Relaxed surfaces of RuCu2Ga7 (P4/mnc)

Miller indices refer to the conventional cell with roughly a = 6.4 Å, c = 15.0 Å. A slab's termination, or an adsorbate's site, needn't be the most stable one. Unless it was free, the lattice is the bulk crystal's, which may come from another functional.

A (110) slab (24 Cu, 84 Ga and 12 Ru atoms), relaxed in r2SCAN with the first 44 atoms held:
120
Lattice="9.0646 0 0 0 14.9174 0 0 0 28.0168" pbc="T T F"
Ga 5.423 3.729 11.742
Ga 8.174 3.729 11.742
Ga 5.423 11.188 11.742
Ga 8.174 11.188 11.742
Ga 0.976 1.43 12.281
Ga 3.557 6.029 12.281
Ga 3.557 8.889 12.281
Ga 0.976 13.487 12.281
Cu 5.369 0 12.423
Cu 8.228 7.459 12.423
Ga 7.338 1.43 13.033
Ga 6.259 6.029 13.033
Ga 6.259 8.889 13.033
Ga 7.338 13.487 13.033
Ga 2.266 3.729 13.118
Ga 2.266 11.188 13.118
Cu 2.947 0 13.172
Cu 1.585 7.459 13.172
Ga 4.532 1.941 14.008
Ru 0 3 14.008
Ru 4.532 4.459 14.008
Ga 0 5.518 14.008
Ga 0 9.399 14.008
Ru 4.532 10.459 14.008
Ru 0 11.917 14.008
Ga 4.532 12.977 14.008
Cu 6.117 0 14.845
Cu 7.48 7.459 14.845
Ga 6.798 3.729 14.899
Ga 6.798 11.188 14.899
Ga 1.727 1.43 14.984
Ga 2.805 6.029 14.984
Ga 2.805 8.889 14.984
Ga 1.727 13.487 14.984
Cu 3.695 0 15.593
Cu 0.837 7.459 15.593
Ga 8.089 1.43 15.735
Ga 5.508 6.029 15.735
Ga 5.508 8.889 15.735
Ga 8.089 13.487 15.735
Ga 0.891 3.729 16.275
Ga 3.641 3.729 16.275
Ga 0.891 11.188 16.275
Ga 3.641 11.188 16.275
Ga 1.293 2.926 7.707
Ga 3.239 4.533 7.707
Ga 5.776 1.381 7.926
Ga 7.821 6.077 7.926
Ga 8.14 8.637 8.012
Ga 5.456 13.739 8.012
Cu 0.946 0.214 8.165
Cu 3.586 7.245 8.165
Ga 3.165 1.172 8.435
Ga 1.367 6.287 8.435
Ga 1.705 8.813 8.479
Ga 2.827 13.563 8.479
Ga 6.798 3.729 8.746
Cu 6.004 7.533 8.682
Cu 7.593 14.844 8.682
Ga 6.798 11.188 8.801
Ga 4.479 9.481 8.883
Ga 0.053 12.895 8.883
Ru 4.542 3.039 9.433
Ru 9.055 4.42 9.433
Ru 9.013 10.419 9.458
Ga 2.266 11.188 9.521
Ru 4.584 11.957 9.458
Ga 8.874 1.89 9.583
Ga 4.723 5.568 9.583
Ga 2.266 3.729 10.42
Cu 1.715 0.001 10.5
Cu 2.817 7.457 10.5
Ga 7.28 8.874 10.537
Ga 6.316 13.502 10.537
Ga 6.287 1.408 10.556
Ga 7.31 6.051 10.556
Cu 5.278 7.509 11.094
Cu 8.319 14.867 11.094
Ga 3.612 1.425 11.175
Ga 0.92 6.034 11.175
Ga 1.01 9.037 11.246
Ga 3.522 13.339 11.246
Ga 5.542 1.578 16.771
Ga 8.055 5.88 16.771
Ga 8.144 8.884 16.842
Ga 5.453 13.492 16.842
Cu 0.746 0.051 16.923
Cu 3.786 7.408 16.923
Cu 7.349 -0.001 17.517
Ga 2.748 1.416 17.48
Ga 1.784 6.043 17.48
Cu 6.247 7.46 17.517
Ga 1.754 8.867 17.461
Ga 2.778 13.509 17.461
Ga 6.798 11.188 17.597
Ga 4.342 9.349 18.434
Ga 0.191 13.027 18.434
Ga 6.798 3.729 18.495
Ru 4.48 2.961 18.559
Ru 0.052 4.498 18.559
Ru 0.01 10.498 18.584
Ru 4.523 11.878 18.584
Ga 9.012 2.023 19.134
Ga 4.585 5.436 19.134
Ga 2.266 3.729 19.216
Cu 1.472 0.074 19.335
Cu 3.061 7.385 19.335
Ga 2.266 11.188 19.27
Ga 6.238 1.354 19.538
Ga 7.359 6.105 19.538
Ga 7.697 8.631 19.582
Ga 5.9 13.745 19.582
Cu 5.478 7.673 19.852
Cu 8.119 14.703 19.852
Ga 3.608 1.178 20.005
Ga 0.924 6.281 20.005
Ga 1.244 8.84 20.091
Ga 3.288 13.536 20.091
Ga 5.825 10.385 20.31
Ga 7.772 11.991 20.31

A (110) slab (24 Cu, 84 Ga and 12 Ru atoms), relaxed in r2SCAN with the first 48 atoms held:
120
Lattice="9.0646 0 0 0 14.9174 0 0 0 27.4777" pbc="T T F"
Ga 8.089 1.43 11.203
Ga 5.508 6.029 11.203
Ga 5.508 8.889 11.203
Ga 8.089 13.487 11.203
Ga 0.891 3.729 11.742
Ga 3.641 3.729 11.742
Ga 0.891 11.188 11.742
Ga 3.641 11.188 11.742
Ga 5.508 1.43 12.281
Ga 8.089 6.029 12.281
Ga 8.089 8.889 12.281
Ga 5.508 13.487 12.281
Cu 0.837 0 12.423
Cu 3.695 7.459 12.423
Ga 2.805 1.43 13.033
Ga 1.727 6.029 13.033
Ga 1.727 8.889 13.033
Ga 2.805 13.487 13.033
Ga 6.798 3.729 13.118
Ga 6.798 11.188 13.118
Cu 7.48 0 13.172
Cu 6.117 7.459 13.172
Ga 0 1.941 14.008
Ru 4.532 3 14.008
Ru 0 4.459 14.008
Ga 4.532 5.518 14.008
Ga 4.532 9.399 14.008
Ru 0 10.459 14.008
Ru 4.532 11.917 14.008
Ga 0 12.977 14.008
Cu 1.585 0 14.845
Cu 2.947 7.459 14.845
Ga 2.266 3.729 14.899
Ga 2.266 11.188 14.899
Ga 6.259 1.43 14.984
Ga 7.338 6.029 14.984
Ga 7.338 8.889 14.984
Ga 6.259 13.487 14.984
Cu 8.228 0 15.593
Cu 5.369 7.459 15.593
Ga 3.557 1.43 15.735
Ga 0.976 6.029 15.735
Ga 0.976 8.889 15.735
Ga 3.557 13.487 15.735
Ga 5.423 3.729 16.275
Ga 8.174 3.729 16.275
Ga 5.423 11.188 16.275
Ga 8.174 11.188 16.275
Ga 5.745 3.014 7.585
Ga 7.851 4.445 7.585
Ga 7.851 10.472 7.585
Ga 5.745 11.904 7.585
Ga 1.069 1.297 7.954
Ga 3.463 6.161 7.954
Ga 3.463 8.756 7.954
Ga 1.069 13.62 7.954
Cu 5.41 0 8.119
Cu 8.187 7.459 8.119
Ga 7.516 1.264 8.43
Ga 6.081 6.195 8.43
Ga 6.081 8.723 8.43
Ga 7.516 13.654 8.43
Cu 2.998 0 8.672
Cu 1.534 7.459 8.672
Ga 2.266 3.729 8.784
Ga 2.266 11.188 8.784
Ru 9.06 3.04 9.417
Ru 4.537 4.418 9.417
Ru 4.537 10.499 9.417
Ru 9.06 11.877 9.417
Ga 4.393 1.861 9.519
Ga 0.139 5.597 9.519
Ga 0.139 9.32 9.519
Ga 4.393 13.056 9.519
Cu 6.184 0 10.446
Ga 6.798 3.729 10.38
Cu 7.413 7.459 10.446
Ga 6.798 11.188 10.38
Ga 1.731 1.428 10.546
Ga 2.801 6.031 10.546
Ga 2.801 8.886 10.546
Ga 1.731 13.49 10.546
Cu 3.728 0 11.142
Cu 0.805 7.459 11.142
Ga 0.965 1.509 16.783
Ga 3.567 5.95 16.783
Ga 3.567 8.967 16.783
Ga 0.965 13.409 16.783
Cu 5.239 0 16.96
Cu 8.358 7.459 16.96
Cu 2.787 0 17.482
Ga 7.242 1.405 17.474
Ga 6.355 6.054 17.474
Cu 1.746 7.459 17.482
Ga 6.355 8.864 17.474
Ga 7.242 13.513 17.474
Ru 9 2.943 18.537
Ga 2.266 3.729 18.526
Ru 4.597 4.516 18.537
Ru 4.597 10.402 18.537
Ga 2.266 11.188 18.526
Ru 9 11.974 18.537
Ga 4.522 2.05 18.988
Ga 0.01 5.409 18.988
Ga 0.01 9.509 18.988
Ga 4.522 12.867 18.988
Ga 6.798 3.729 19.246
Ga 6.798 11.188 19.246
Cu 5.976 0 19.339
Cu 7.621 7.459 19.339
Ga 1.587 1.308 19.528
Ga 2.945 6.15 19.528
Ga 2.945 8.767 19.528
Ga 1.587 13.609 19.528
Cu 3.574 0 19.799
Cu 0.958 7.459 19.799
Ga 7.99 1.276 20.04
Ga 5.607 6.183 20.04
Ga 5.607 8.734 20.04
Ga 7.99 13.642 20.04

A (001) slab (8 Cu, 28 Ga and 4 Ru atoms), relaxed in r2SCAN with the first 15 atoms held:
40
Lattice="6.4096 0 0 0 6.4096 0 0 0 28.2779" pbc="T T F"
Cu 3.734 1.492 11.669
Cu 1.492 2.676 11.669
Cu 4.917 3.734 11.669
Cu 2.676 4.917 11.669
Ga 1.911 0.531 13.099
Ga 5.878 1.911 13.099
Ga 0.531 4.498 13.099
Ga 4.498 5.878 13.099
Ga 3.205 3.205 13.609
Ru 0 0 14.669
Ga 4.177 0.972 15.398
Ga 0.972 2.232 15.398
Ga 5.437 4.177 15.398
Ga 2.232 5.437 15.398
Ru 3.205 3.205 16.127
Ru 3.205 3.205 7.255
Ga 1.535 1.544 7.567
Ga 4.865 1.535 7.567
Ga 1.544 4.875 7.567
Ga 4.875 4.865 7.567
Ru 0 0 8.674
Ga 3.205 3.205 9.682
Ga 1.909 0.505 10.26
Ga 5.905 1.909 10.26
Ga 0.505 4.501 10.26
Ga 4.501 5.905 10.26
Ga 0 0 17.182
Ga 2.694 1.352 17.771
Ga 5.058 2.694 17.771
Ga 1.352 3.715 17.771
Ga 3.715 5.058 17.771
Cu 4.654 0.426 19.1
Cu 0.426 1.755 19.1
Cu 5.984 4.654 19.1
Cu 1.755 5.984 19.1
Ga 2.303 1.559 20.777
Ga 4.851 2.303 20.777
Ga 1.559 4.106 20.777
Ga 4.106 4.851 20.777
Ga 0 0 21.266

A (112) slab (24 Cu, 84 Ga and 12 Ru atoms), relaxed in r2SCAN with the first 40 atoms held:
120
Lattice="9.0646 0 0 0 17.4555 0 0 0 25.4158" pbc="T T F"
Ga 0.976 1.902 11.101
Cu 2.947 3.586 11.083
Ga 8.089 10.629 11.101
Cu 6.117 12.314 11.083
Ga 4.532 5.679 11.376
Ga 4.532 14.407 11.376
Ga 6.798 7.67 11.543
Ga 2.266 16.398 11.543
Cu 5.369 3.198 11.723
Cu 3.695 11.925 11.723
Ga 7.338 4.736 11.945
Ru 0 6.584 11.926
Ga 1.727 13.464 11.945
Ru 0 15.312 11.926
Ga 3.557 1.342 12.023
Ga 5.508 10.069 12.023
Ga 0.976 4.346 12.587
Ga 8.089 13.074 12.587
Ga 6.259 0.952 12.665
Ru 4.532 7.831 12.683
Ga 2.805 9.679 12.665
Ru 4.532 16.559 12.683
Cu 8.228 2.49 12.887
Cu 0.837 11.218 12.887
Ga 2.266 6.745 13.066
Ga 6.798 15.473 13.066
Ga 0 0.009 13.234
Ga 0 8.736 13.234
Cu 1.585 2.102 13.526
Ga 3.557 3.786 13.508
Cu 7.48 10.829 13.526
Ga 5.508 12.514 13.508
Ga 6.259 3.396 14.15
Ga 5.423 6.031 14.241
Ga 8.174 6.031 14.241
Ga 2.805 12.124 14.15
Ga 0.891 14.759 14.241
Ga 3.641 14.759 14.241
Ga 6.259 8.666 14.333
Ga 2.805 17.394 14.333
Ga 5.804 4.21 7.357
Cu 7.707 5.809 7.396
Ga 3.261 12.937 7.357
Cu 1.357 14.537 7.396
Ga 8.42 3.537 7.713
Ga 2.853 7.099 7.746
Ga 0.048 7.847 7.677
Ga 0.644 12.265 7.713
Ga 6.211 15.827 7.746
Ga 9.016 16.575 7.677
Ga 6.851 1.144 7.844
Ga 5.539 6.769 7.775
Ga 2.213 9.872 7.844
Ga 3.526 15.497 7.775
Cu 1.067 5.542 7.997
Cu 7.997 14.269 7.997
Ru 4.647 0.211 8.086
Ru 4.417 8.939 8.086
Ga 2.278 0.533 8.384
Ga 6.787 9.26 8.384
Ru 0.029 1.386 8.805
Ga 1.786 3.244 8.779
Ru 9.036 10.114 8.805
Ga 7.279 11.971 8.779
Cu 3.64 4.886 8.854
Cu 5.424 13.614 8.854
Ga 4.507 2.477 9.111
Ga 4.558 11.205 9.111
Ga 8.192 5.755 9.693
Ga 0.873 14.483 9.693
Cu 6.027 4.582 9.788
Cu 3.038 13.31 9.788
Ga 7.359 2.463 10.342
Ga 4.114 8.27 10.286
Ga 1.706 11.19 10.342
Ga 4.95 16.998 10.286
Ga 1.858 5.775 10.365
Ga 0.526 8.406 10.414
Ga 7.206 14.503 10.365
Ga 8.538 17.134 10.414
Ga 3.53 8.424 14.933
Ga 5.535 17.152 14.933
Cu 7.459 1.301 14.962
Cu 1.605 10.028 14.962
Ga 9.063 3.358 15.154
Ga 0.002 12.085 15.154
Ga 2.223 5.359 15.315
Ga 6.842 14.086 15.315
Cu 0.814 0.911 15.558
Cu 8.251 9.639 15.558
Ga 2.909 2.312 15.732
Ga 6.156 11.04 15.732
Ga 0.904 7.758 15.777
Ga 8.161 16.485 15.777
Ru 4.508 4.274 15.887
Ru 4.557 13.001 15.887
Ru 9.034 5.513 16.534
Ru 0.031 14.241 16.534
Ga 5.47 2.066 16.696
Ga 3.594 10.794 16.696
Cu 3.659 0.109 16.792
Ga 6.73 4.777 16.772
Cu 5.406 8.837 16.792
Ga 2.335 13.505 16.772
Ga 7.45 7.445 16.949
Ga 1.615 16.172 16.949
Ga 4.432 6.578 16.953
Ga 4.632 15.306 16.953
Cu 2.9 8.533 17.305
Cu 6.164 17.261 17.305
Ga 8.137 1.188 17.544
Ga 0.928 9.916 17.544
Ga 0.254 3.452 17.865
Ga 2.875 4.112 17.883
Ga 8.81 12.18 17.865
Ga 6.189 12.84 17.883
Ga 1.788 1.243 18.022
Ga 1.758 6.487 18.026
Ga 7.277 9.971 18.022
Ga 7.307 15.215 18.026

A (101) slab (16 Cu, 56 Ga and 8 Ru atoms), relaxed in r2SCAN with the first 32 atoms held:
80
Lattice="6.4096 0 0 0 16.2362 0 0 0 25.226" pbc="T T F"
Ga 5.116 6.692 10.721
Ga 4.498 14.81 10.721
Ru 0 0.226 10.853
Ga 2.674 3.519 10.86
Ru 3.205 8.344 10.853
Ga 0.531 11.637 10.86
Cu 0.529 4.999 11.04
Cu 2.676 13.117 11.04
Ga 0 2.54 11.847
Ga 3.205 10.658 11.847
Ga 2.232 0.512 12.034
Ga 2.674 6.147 11.989
Ga 0.972 8.63 12.034
Ga 0.531 14.265 11.989
Cu 4.697 4.531 12.127
Cu 4.917 12.649 12.127
Cu 1.713 4.114 13.099
Cu 1.492 12.232 13.099
Ga 5.437 0.015 13.192
Ga 3.736 2.498 13.237
Ga 4.177 8.133 13.192
Ga 5.878 10.616 13.237
Ga 0 6.105 13.379
Ga 3.205 14.224 13.379
Cu 5.881 3.647 14.186
Cu 3.734 11.765 14.186
Ru 3.205 0.301 14.373
Ga 3.736 5.126 14.366
Ru 0 8.419 14.373
Ga 5.878 13.244 14.366
Ga 1.294 1.953 14.505
Ga 1.911 10.071 14.505
Cu 1.746 6.603 7.497
Cu 1.459 14.721 7.497
Ga 3.103 0.376 7.672
Ga 5.321 1.91 7.673
Ga 3.687 5.04 7.681
Ga 0.102 8.494 7.672
Ga 4.294 10.028 7.673
Ga 5.927 13.158 7.681
Ga 1.162 4.247 8.252
Ga 3.87 7.558 8.304
Ga 2.043 12.365 8.252
Ga 5.744 15.676 8.304
Cu 5.945 6.081 8.388
Cu 3.67 14.199 8.388
Ru 3.198 2.784 8.552
Ru 0.007 10.902 8.552
Ga 1.063 1.659 9.071
Ga 2.142 9.778 9.071
Ga 5.178 3.973 9.595
Ga 4.437 12.091 9.595
Ga 1.311 7.07 9.865
Ga 1.893 15.188 9.865
Ga 4.173 1.255 10.33
Ga 5.442 9.373 10.33
Ga 2.237 7.39 14.896
Ga 0.968 15.508 14.896
Ga 5.098 1.575 15.361
Ga 4.516 9.693 15.361
Ga 1.232 4.672 15.631
Ga 1.973 12.791 15.631
Ga 5.347 6.986 16.155
Ga 4.268 15.104 16.155
Ru 3.212 5.861 16.674
Ru 6.403 13.98 16.674
Cu 0.465 2.564 16.838
Cu 2.74 10.682 16.838
Ga 2.539 1.087 16.922
Ga 0.665 9.205 16.922
Ga 5.247 4.398 16.974
Ga 4.367 12.516 16.974
Ga 2.722 3.606 17.545
Ga 0.482 11.724 17.545
Ga 6.308 0.151 17.554
Ga 1.089 6.735 17.553
Ga 3.307 8.269 17.554
Ga 2.116 14.853 17.553
Cu 4.663 2.043 17.729
Cu 4.951 10.161 17.729

A (111) slab (24 Cu, 84 Ga and 12 Ru atoms), relaxed in r2SCAN with the first 42 atoms held:
120
Lattice="9.0646 0 0 4.5323 15.5907 0 0 0 27.2294" pbc="T T F"
Ga 8.089 12.504 11.346
Ga 5.508 9.454 11.547
Ga 6.798 7.011 11.678
Ga 7.338 1.532 11.964
Ga 4.532 5.041 12.011
Cu 9.901 10.781 12.098
Cu 2.947 2.941 12.247
Ru 9.065 6.054 12.319
Ga 2.805 9.236 12.265
Ga 5.508 12.191 12.378
Ga 9.955 14.548 12.531
Ga 12.706 14.548 12.531
Ga 0.976 1.314 12.683
Ru 4.532 7.45 12.743
Ga 7.338 4.269 12.796
Cu 7.48 10.564 12.814
Cu 5.369 2.723 12.963
Ga 9.065 8.464 13.051
Ga 11.87 11.973 13.097
Ga 2.266 6.493 13.383
Ga 10.04 4.05 13.515
Ga 3.557 1 13.715
Ga 6.798 14.148 13.846
Ga 6.259 8.669 14.133
Ga 9.065 12.177 14.179
Cu 8.228 2.327 14.266
Ga 6.259 0.782 14.434
Cu 10.65 10.077 14.415
Ga 3.557 3.737 14.546
Ru 4.532 13.191 14.487
Ga 5.423 6.093 14.699
Ga 8.174 6.093 14.699
Ga 3.557 8.45 14.851
Ru 9.065 14.587 14.911
Cu 1.585 2.11 14.982
Ga 6.259 11.405 14.964
Cu 8.228 9.86 15.131
Ga 9.065 0.01 15.219
Ga 6.259 3.518 15.265
Ga 11.331 13.63 15.551
Ga 3.557 11.187 15.683
Ga 10.04 8.137 15.883
Ga 11.165 8.073 7.499
Ga 9.984 10.781 7.495
Ga 2.732 2.863 7.614
Ga 8.866 6.25 7.889
Ga 7.291 10.561 7.88
Ru 4.324 7.347 8.017
Ga 4.413 9.801 7.963
Cu 5.387 12.025 8.029
Cu 7.449 4.202 8.145
Ga 5.544 2.713 8.194
Ga 2.745 5.469 8.214
Ga 6.649 7.901 8.226
Ga 10.129 13.243 8.224
Ga 3.919 0.747 8.443
Ru 8.979 8.708 8.379
Cu 12.043 11.761 8.496
Cu 9.863 4.057 8.577
Ga 6.089 15.233 8.58
Ga 5.408 5.274 8.72
Ga 7.522 13.048 8.652
Ga 8.181 2.157 9.136
Ga 11.362 15.353 9.741
Ga 4.389 13.419 9.782
Ga 10.826 9.899 9.854
Cu 3.742 3.6 9.993
Ga 1.655 2.156 10.097
Ru 9.075 14.541 10.116
Ga 8.116 4.837 10.347
Ga 3.743 7.412 10.324
Ga 9.873 7.418 10.339
Cu 6.196 11.362 10.251
Ru 9.087 0.266 10.545
Ga 8 9.659 10.473
Cu 6.117 3.456 10.671
Ga 10.806 12.664 10.726
Cu 3.744 11.135 10.819
Ga 1.824 4.933 10.854
Ga 4.582 1.348 11
Ga 6.807 14.892 11.277
Ga 2.257 5.749 15.953
Ga 9.015 3.702 16.229
Ga 2.708 0.118 16.376
Cu 5.321 9.506 16.411
Ga 7.323 7.977 16.503
Cu 7.48 1.594 16.558
Ru 4.51 4.784 16.684
Ga 10.129 10.982 16.757
Ga 5.481 0.214 16.882
Ga 5.322 13.229 16.905
Ga 8.256 13.223 16.891
Cu 2.869 9.279 16.978
Ga 2.877 2.894 17.133
Ru 9.054 6.1 17.114
Cu 0.791 1.451 17.236
Ga 4.676 7.222 17.448
Ga 7.303 10.742 17.375
Ga 6.767 5.288 17.489
Ga 5.416 2.894 18.093
Ga 12.721 15.367 18.51
Ga 2.976 5.408 18.649
Ga 10.607 7.593 18.577
Cu 3.734 0.993 18.653
Cu 6.086 8.88 18.733
Ga 9.678 4.303 18.786
Ru 9.15 11.933 18.85
Ga 8.053 2.337 19.035
Ga 8 7.398 19.005
Ga 11.48 12.74 19.003
Ga 6.319 15.172 19.016
Cu 6.148 0.848 19.084
Cu 3.678 8.616 19.2
Ru 4.741 13.294 19.212
Ga 10.838 10.08 19.349
Ga 4.651 10.84 19.267
Ga 9.263 14.391 19.34
Ga 1.8 2.187 19.616
Ga 8.145 9.86 19.735
Ga 6.964 12.568 19.73

A (102) slab (24 Cu, 84 Ga and 12 Ru atoms), relaxed in r2SCAN with the first 50 atoms held:
120
Lattice="6.4096 0 0 0 19.6688 0 0 0 28.9056" pbc="T T F"
Ru 0 9.412 11.547
Ga 5.116 13.451 11.493
Ga 3.736 17.212 11.505
Cu 4.917 5.392 11.621
Ga 0.531 6.975 11.973
Ga 5.878 3.12 12.071
Cu 1.492 4.703 12.423
Ru 0 0.684 12.498
Ga 2.674 12.552 12.54
Ga 1.294 16.313 12.551
Ga 2.232 9.331 12.76
Ga 2.232 19.165 12.76
Ga 1.911 2.22 13.118
Ga 0 11.322 13.188
Cu 0.529 13.909 13.154
Cu 3.734 3.931 13.321
Ga 3.205 6.519 13.287
Ga 5.116 15.62 13.357
Ga 5.437 8.51 13.715
Ga 5.437 18.344 13.715
Ga 4.498 1.528 13.924
Ga 5.878 5.289 13.935
Ru 3.205 17.157 13.977
Cu 4.697 13.138 14.052
Ga 2.674 14.721 14.404
Ga 3.736 10.865 14.502
Ru 3.205 8.429 14.928
Cu 1.713 12.449 14.854
Ga 0.531 0.629 14.97
Ga 1.911 4.39 14.982
Ga 0.972 7.242 15.19
Ga 0.972 17.077 15.19
Ga 1.294 9.966 15.548
Cu 2.676 1.986 15.585
Ga 3.205 19.067 15.619
Ga 0 14.265 15.718
Ga 4.498 3.697 15.788
Cu 5.881 11.677 15.752
Ga 4.177 6.421 16.146
Ga 4.177 16.256 16.146
Ru 0 5.234 16.408
Ga 5.116 9.274 16.354
Ga 3.736 13.035 16.366
Cu 4.917 1.215 16.482
Ga 0.531 2.798 16.834
Ga 5.878 18.611 16.932
Cu 1.492 0.525 17.285
Ga 2.674 8.374 17.401
Ga 1.294 12.135 17.413
Ru 0 16.175 17.359
Ga 2.608 16.599 7.475
Ga 1.323 0.538 7.665
Ga 5.949 7.262 7.654
Ru 0.026 4.83 7.768
Ga 2.025 6.267 7.792
Ga 1.769 3.2 7.913
Cu 1.466 8.8 7.855
Ga 5.049 2.881 8.177
Cu 0.56 18.01 8.32
Ga 0.205 15.538 8.422
Ga 5.203 0.073 8.496
Cu 3.664 7.985 8.486
Ga 3.14 10.524 8.505
Ga 1.176 13.196 8.496
Ga 4.348 5.526 8.873
Ga 5.722 9.465 8.904
Ga 5.33 12.033 8.981
Cu 4.74 17.154 9.044
Ru 3.199 1.578 9.063
Ga 2.866 18.725 9.168
Ga 3.852 14.9 9.348
Ru 3.155 12.592 10.034
Ga 0.524 4.892 10.097
Cu 1.76 16.757 10.136
Ga 1.922 8.439 10.231
Ga 1.109 11.268 10.417
Ga 1.223 1.225 10.458
Ga 3.242 3.547 10.684
Cu 2.717 6.094 10.685
Ga 4.585 7.796 10.822
Ga 1.516 14.375 10.813
Cu 5.856 15.816 10.925
Ga 6.34 18.36 10.895
Ga 4.203 0.732 11.22
Ga 4.127 10.526 11.311
Ga 2.282 15.061 17.594
Ga 2.207 5.185 17.685
Ga 0.07 7.227 18.01
Cu 0.554 9.771 17.981
Ga 4.894 11.211 18.093
Ga 1.825 17.791 18.084
Ga 3.167 2.371 18.222
Cu 3.693 19.493 18.22
Ga 5.186 4.693 18.447
Ga 5.301 14.318 18.489
Ga 4.487 17.147 18.674
Ga 5.885 1.026 18.809
Cu 4.649 8.83 18.77
Ru 3.254 12.994 18.872
Ga 2.558 10.687 19.558
Ga 3.544 6.861 19.738
Ru 3.21 4.34 19.843
Cu 1.67 8.433 19.861
Ga 1.08 13.554 19.925
Ga 2.062 0.392 20.033
Ga 0.687 16.122 20.002
Ga 1.207 5.844 20.41
Ga 5.234 12.39 20.409
Ga 3.27 15.062 20.401
Cu 2.745 17.602 20.419
Ga 6.205 10.049 20.483
Cu 5.85 7.577 20.586
Ga 1.36 3.036 20.729
Ga 4.64 2.718 20.992
Ru 6.383 1.088 21.138
Cu 4.944 16.787 21.051
Ga 4.384 19.319 21.114
Ga 5.087 5.38 21.24
Ga 0.461 18.325 21.252
Ga 3.801 8.988 21.43

A (103) slab (24 Cu, 84 Ga and 12 Ru atoms), relaxed in r2SCAN with the first 48 atoms held:
120
Lattice="6.4096 0 0 0 24.3368 0 0 0 26.1235" pbc="T T F"
Ga 0.972 3.557 10.711
Ga 2.232 15.726 10.711
Ga 0.531 6.757 11.139
Ga 5.878 11.53 11.056
Ga 2.674 18.926 11.139
Ga 3.736 23.699 11.056
Ga 4.177 2.562 11.483
Ga 3.205 5.422 11.529
Ga 5.437 14.73 11.483
Ga 0 17.591 11.529
Ga 1.911 10.44 11.902
Ga 1.294 22.608 11.902
Cu 2.676 7.965 12.012
Cu 0.529 20.133 12.012
Ga 4.498 9.601 12.553
Ga 5.116 21.769 12.553
Ga 2.232 1.025 12.676
Ru 0 2.241 12.656
Ga 5.878 4.713 12.725
Cu 4.917 7.03 12.738
Ga 0.972 13.194 12.676
Ru 3.205 14.409 12.656
Ga 3.736 16.881 12.725
Cu 4.697 19.198 12.738
Ga 5.437 0.03 13.448
Cu 1.492 6.194 13.386
Ga 0.531 8.51 13.399
Ga 4.177 12.198 13.448
Cu 1.713 18.362 13.386
Ga 2.674 20.679 13.399
Ru 0 10.983 13.468
Ru 3.205 23.151 13.468
Ga 1.911 3.623 13.571
Ga 1.294 15.791 13.571
Cu 3.734 5.259 14.111
Cu 5.881 17.427 14.111
Ga 4.498 2.783 14.222
Ga 5.116 14.951 14.222
Ga 3.205 7.801 14.595
Ga 2.232 10.661 14.64
Ga 0 19.969 14.595
Ga 0.972 22.83 14.64
Ga 5.878 6.466 14.985
Ga 3.736 18.634 14.985
Ga 0.531 1.693 15.068
Ga 2.674 13.861 15.068
Ga 5.437 9.666 15.412
Ga 4.177 21.834 15.412
Ga 0.643 12.097 7.244
Ga 2.562 24.265 7.244
Ga 3.208 10.663 7.577
Ga 6.407 22.831 7.577
Ga 4.241 8.376 7.731
Ga 5.374 20.544 7.731
Ga 1.53 2.924 7.823
Ga 1.674 15.093 7.823
Cu 0.404 0.875 8.118
Cu 2.8 13.044 8.118
Ga 6.226 9.882 8.547
Ga 3.389 22.05 8.547
Ga 5.015 2.448 8.627
Ga 4.599 14.616 8.627
Ga 1.622 5.658 8.668
Ga 1.583 17.827 8.668
Ga 4.871 5.403 8.815
Ru 6.301 7.357 8.782
Cu 4.994 12.05 8.763
Ga 4.743 17.571 8.815
Ru 3.313 19.525 8.782
Cu 4.62 24.218 8.763
Ga 1.985 8.633 9.445
Ga 1.22 20.802 9.445
Ru 3.116 3.871 9.488
Ru 0.088 16.04 9.488
Ga 2.68 1.345 9.647
Cu 1.616 11.282 9.599
Ga 0.525 13.514 9.647
Cu 1.589 23.45 9.599
Cu 3.81 10.294 10.223
Cu 5.804 22.462 10.223
Ga 4.566 7.878 10.423
Ga 5.048 20.046 10.423
Ga 6.364 0.657 10.707
Ga 3.25 12.825 10.707
Ga 3.16 0.398 15.416
Ga 0.045 12.567 15.416
Ga 1.843 5.345 15.7
Ga 1.362 17.514 15.7
Cu 2.599 2.929 15.901
Cu 0.606 15.098 15.901
Cu 4.793 1.941 16.525
Ga 3.73 11.878 16.476
Cu 4.821 14.11 16.525
Ga 5.884 24.046 16.476
Ru 3.293 9.352 16.636
Ru 6.321 21.52 16.636
Ga 4.425 4.59 16.679
Ga 5.19 16.758 16.679
Ru 0.109 5.866 17.341
Ga 1.539 7.821 17.308
Ru 3.096 18.035 17.341
Ga 1.666 19.989 17.308
Cu 1.415 1.173 17.361
Cu 1.789 13.341 17.361
Ga 4.787 7.565 17.455
Ga 1.394 10.775 17.496
Ga 4.827 19.733 17.455
Ga 1.811 22.944 17.496
Ga 0.184 3.342 17.576
Ga 3.021 15.51 17.576
Cu 3.609 0.179 18.005
Cu 6.005 12.348 18.005
Ga 4.879 10.299 18.301
Ga 4.735 22.467 18.301
Ga 2.169 4.847 18.393
Ga 1.036 17.016 18.393
Ga 3.202 2.56 18.547
Ga 0.003 14.729 18.547
Ga 5.766 1.126 18.88
Ga 3.848 13.295 18.88
